Relaxed structures: Fd-3m C(110) on Fm-3m ZrO2(110)

2 cells of C(110) on 1 of ZrO2(110), with [001] along [1-10]; the film is strained by +0.9% and +0.9% in the plane and +0.0% along its normal. The learned potential PET-MAD placed the film on the substrate, for up to three pairs of terminations. DFT then relaxed up to 6 Å on each side of the interface, with the rest of the substrate held and the rest of the film rigid, and the same atoms of each slab alone.

The interface (C44H4O22Zr11), relaxed in r2SCAN+rVV10:
81
Lattice="3.5926 0 0 0 5.0807 0 0 0 48" pbc="T T F"
O 1.797 1.227 7.162
O 1.796 3.863 7.162
Zr 0.001 5.079 7.426
Zr 1.798 2.539 8.816
O 0.001 1.272 8.999
O 0.002 3.796 8.998
O 1.797 1.271 10.793
O 1.797 3.819 10.793
Zr 0 0 10.866
O 0 1.27 12.581
Zr 1.796 2.54 12.581
O 0 3.811 12.581
Zr 0 0 14.377
O 1.796 1.27 14.377
O 1.796 3.811 14.377
O 0 1.27 16.174
Zr 1.796 2.54 16.174
O 0 3.811 16.174
Zr 0 0 17.97
O 1.796 1.27 17.97
O 1.796 3.811 17.97
O 0 1.27 19.766
Zr 1.796 2.54 19.766
O 0 3.811 19.766
O 1.791 1.284 21.532
Zr 3.592 0.023 21.576
O 1.798 3.84 21.591
O 3.583 1.397 23.195
Zr 1.784 2.5 23.328
O 0.013 3.892 23.576
O 1.772 1.265 24.928
Zr 3.5 0.19 25.187
O 1.986 3.997 25.944
C 0.51 0.136 27.337
C 1.371 3.937 27.273
C 0.571 2.638 27.358
C 1.244 1.415 27.466
C 3.169 0.116 28.515
C 2.325 1.397 28.483
C 3.156 2.672 28.481
C 2.298 3.938 28.492
C 0.481 0.125 29.774
C 1.37 1.399 29.772
C 0.483 2.668 29.768
C 1.38 3.935 29.761
C 3.177 0.127 31.023
C 2.279 1.397 31.023
C 3.177 2.667 31.023
C 2.279 3.937 31.023
C 0.483 0.127 32.281
C 1.381 1.397 32.281
C 0.483 2.667 32.281
C 1.381 3.937 32.281
C 3.177 0.127 33.539
C 2.279 1.397 33.539
C 3.177 2.667 33.539
C 2.279 3.937 33.539
C 0.483 0.127 34.797
C 1.381 1.397 34.797
C 0.483 2.667 34.797
C 1.381 3.937 34.797
C 3.177 0.127 36.055
C 2.279 1.397 36.055
C 3.177 2.667 36.055
C 2.279 3.937 36.055
C 0.483 0.127 37.308
C 1.382 1.397 37.308
C 0.483 2.667 37.308
C 1.382 3.937 37.308
C 3.175 0.126 38.563
C 2.284 1.396 38.563
C 3.175 2.666 38.563
C 2.284 3.936 38.563
C 0.506 0.125 39.785
C 1.362 1.395 39.786
C 0.506 2.666 39.785
C 1.362 3.935 39.786
H 3.502 0.124 40.7
H 1.958 1.395 40.701
H 3.502 2.664 40.7
H 1.958 3.935 40.701

The strained slab of Fd-3m C(110) alone (C44H4), relaxed in r2SCAN+rVV10:
48
Lattice="3.5926 0 0 0 5.0807 0 0 0 26.88" pbc="T T F"
C 0.561 0.166 6.806
C 1.235 1.436 6.812
C 0.561 2.707 6.807
C 1.235 3.977 6.812
C 3.108 0.166 7.855
C 2.284 1.436 7.854
C 3.108 2.707 7.855
C 2.284 3.977 7.854
C 0.453 0.166 9.148
C 1.344 1.437 9.148
C 0.453 2.707 9.148
C 1.344 3.977 9.148
C 3.144 0.166 10.399
C 2.246 1.436 10.399
C 3.144 2.707 10.399
C 2.246 3.977 10.399
C 0.45 0.166 11.657
C 1.348 1.436 11.657
C 0.45 2.707 11.657
C 1.348 3.977 11.657
C 3.144 0.166 12.915
C 2.246 1.436 12.915
C 3.144 2.707 12.915
C 2.246 3.977 12.915
C 0.45 0.166 14.174
C 1.348 1.436 14.174
C 0.45 2.707 14.174
C 1.348 3.977 14.174
C 3.144 0.166 15.432
C 2.246 1.436 15.432
C 3.144 2.707 15.432
C 2.246 3.977 15.432
C 0.45 0.166 16.684
C 1.349 1.436 16.685
C 0.45 2.707 16.684
C 1.349 3.977 16.685
C 3.142 0.165 17.939
C 2.251 1.435 17.939
C 3.142 2.706 17.939
C 2.251 3.976 17.939
C 0.473 0.165 19.162
C 1.329 1.435 19.162
C 0.473 2.705 19.162
C 1.329 3.975 19.162
H 3.469 0.164 20.077
H 1.925 1.435 20.077
H 3.469 2.704 20.077
H 1.925 3.975 20.077
